Relaxed crystal structures

Pr4N2Se3 (C2/c), relaxed in r2SCAN:
{"group": "C2/c", "cell": {"a": 13.257, "b": 10.309, "c": 6.538, "beta": 89.78}, "sites": [["Pr", "8f", 0.1261, 0.1832, 0.0297], ["Pr", "8f", 0.1647, 0.4203, 0.5718], ["N", "8f", 0.2055, 0.376, 0.9151], ["Se", "4e", 0, 0.4035, 0.25], ["Se", "8f", 0.1157, 0.1314, 0.5349]]}

Cs5(N3)Se2 (I4/mcm), relaxed in r2SCAN:
{"group": "I4/mcm", "cell": {"a": 9.821, "c": 17.37}, "sites": [["Cs", "4c", 0, 0, 0], ["Cs", "16l", 0.1479, 0.6479, 0.3822], ["Se", "8h", 0.1547, 0.6547, 0], ["N", "4a", 0, 0, 0.25], ["N", "8f", 0, 0, 0.1821]]}

Cs5(N3)Se2 (C2/c), relaxed in r2SCAN:
{"group": "I2/c", "cell": {"a": 9.964, "b": 10.589, "c": 13.758, "beta": 96.32}, "sites": [["Cs", "4a", 0, 0, 0], ["Cs", "8f", 0.1238, 0.6672, 0.3917], ["Cs", "8f", 0.8224, 0.4007, 0.3259], ["Se", "8f", 0.1543, 0.662, -0.0537], ["N", "4e", 0, -0.1039, 0.25], ["N", "8f", 0.1065, -0.1059, 0.2202]]}

Cs2NSe6 (P-1), relaxed in r2SCAN:
{"group": "P-1", "cell": {"a": 8.912, "b": 7.459, "c": 10.315, "alpha": 98.87, "beta": 77.94, "gamma": 99.24}, "sites": [["Cs", "2i", 0.1997, 0.4249, 0.3326], ["Cs", "2i", 0.7025, 0.8665, 0.3269], ["Se", "2i", 0.7973, 0.4542, 0.0383], ["Se", "2i", 0.5905, 0.2981, 0.9377], ["Se", "2i", 0.804, 0.3337, 0.2349], ["Se", "2i", 0.6591, 0.0291, 0.7984], ["Se", "2i", 0.5779, 0.3864, 0.3992], ["Se", "2i", 0.8683, 0.0893, 0.6238], ["N", "2i", 0.9567, 0.9675, 0.0383]]}

Sn5N2Se10 (I-4), relaxed in r2SCAN:
{"group": "I-4", "cell": {"a": 9.179, "c": 16.469}, "sites": [["Sn", "2c", 0, 0.5, 0.25], ["Sn", "8g", 0.0841, 0.1958, 0.0829], ["Se", "4e", 0, 0, 0.1817], ["Se", "8g", 0.3029, 0.1292, -0.0045], ["Se", "8g", 0.2074, 0.3923, 0.1674], ["N", "4f", 0, 0.5, 0.7832]]}
